Relaxed crystal structures

GaTaO4 (Pnc2), relaxed in HSE06:
{"group": "Pnc2", "cell": {"a": 4.934, "b": 4.636, "c": 5.573}, "sites": [["Ga", "2a", 0, 0, 0], ["Ta", "2b", 0.5, 0, 0.3534], ["O", "4c", 0.1779, 0.2284, 0.2802], ["O", "4c", 0.33, 0.7247, 0.5557]]}

TlGaTe2 (I4/mcm), relaxed in HSE06:
{"group": "I4/mcm", "cell": {"a": 8.589, "c": 6.885}, "sites": [["Tl", "4a", 0, 0, 0.25], ["Ga", "4b", 0, 0.5, 0.25], ["Te", "8h", 0.1661, 0.6661, 0]]}
